Relaxed surfaces of Ag2ZnGeTe4 (I-4)

Miller indices refer to the conventional cell with roughly a = 6.4 Å, c = 12.2 Å. A slab's termination, or an adsorbate's site, needn't be the most stable one. Unless it was free, the lattice is the bulk crystal's, which may come from another functional.

A (101) slab (12 Ag, 6 Ge, 24 Te and 6 Zn atoms), relaxed in r2SCAN+rVV10 with the first 22 atoms held:
48
Lattice="7.4832 0 0 -2.1466 11.4569 0 0 0 31.176" pbc="T T F"
Te 3.68 3.65 12.078
Te -1.135 9.378 12.078
Ag 1.073 2.986 12.792
Ag 3.742 8.714 12.792
Te -0.181 5.337 13.595
Te 2.487 11.065 13.595
Zn 4.815 4.729 14.19
Zn 0 10.457 14.19
Te 0.89 1.193 14.913
Te 3.558 6.921 14.913
Ge 5.888 0.743 15.588
Ge 1.073 6.471 15.588
Te 4.719 3.006 16.174
Te -0.096 8.735 16.174
Ag 2.147 2.486 16.986
Ag 4.815 8.214 16.986
Te 1.012 4.893 17.67
Te 3.68 10.621 17.67
Ag 5.888 4.229 18.384
Ag 1.073 9.957 18.384
Te 1.965 0.851 19.187
Te 4.634 6.58 19.187
Te 2.314 4.471 8.01
Te 5.156 9.875 7.997
Ag 3.604 2.385 9.031
Te 6.016 5.824 9.022
Te 1.315 11.187 9.008
Zn 0.144 3.827 9.292
Zn 3.145 9.357 9.407
Ge -1.109 10.928 9.981
Ge 3.688 5.342 10.072
Te -0.208 1.716 10.678
Te 2.333 7.444 10.814
Ag 4.593 1.101 11.284
Ag -0.378 6.846 11.303
Zn 6.984 0.214 19.84
Zn 2.188 5.923 19.865
Te 0.819 8.117 20.447
Te 5.75 2.435 20.473
Ge 3.244 2.066 21.178
Ge 5.842 7.585 21.27
Te 4.54 9.843 21.717
Te 2.205 4.323 21.904
Ag -0.502 4.275 22.054
Ag 1.743 9.961 22.162
Ag -0.892 11.011 22.857
Te 5.768 6.282 23.388
Te 3.461 0.833 23.462

A (123) slab (10 Ag, 5 Ge, 20 Te and 5 Zn atoms), relaxed in r2SCAN+rVV10 with the first 15 atoms held:
40
Lattice="7.4832 0 0 -2.6683 13.8764 0 0 0 25.6886" pbc="T T F"
Te 3.403 4.288 10.848
Ag 3.22 13.57 11.24
Te 7.057 2.198 11.563
Zn -0.522 11.411 11.817
Te 0.613 13.752 12.198
Ge 3.22 9.253 12.394
Te 4.474 11.531 12.659
Ag -0.522 7.094 12.971
Te 0.735 9.531 13.156
Ag 3.22 4.936 13.548
Te 4.389 7.441 13.872
Zn -0.522 2.778 14.125
Te 0.613 5.118 14.506
Ge 3.22 0.619 14.703
Te 4.474 2.897 14.968
Ge -1.508 12.764 7.342
Te 5.983 3.473 7.56
Te 2.179 1.299 7.835
Zn 4.725 1.248 7.893
Te 3.538 13.106 8.483
Ag 2.087 10.952 8.96
Te -0.561 11.038 9.222
Ag -1.6 8.582 9.483
Te 3.194 8.621 9.818
Ge 5.9 3.996 10.023
Zn 2.137 6.312 10.084
Te -0.396 6.323 10.306
Ag 2.131 1.779 10.538
Ag 3.95 12.183 15.285
Te 0.685 0.785 15.4
Ag 0.328 10.403 15.805
Zn 4.223 8.318 16.379
Te 1.555 12.833 16.397
Ge 0.426 6.17 16.938
Te 5.348 10.551 16.964
Ag 3.734 4.351 17.121
Ag 1.313 2.62 17.191
Te 1.677 8.438 17.223
Te 5.446 6.408 17.766
Te 1.575 4.709 18.759
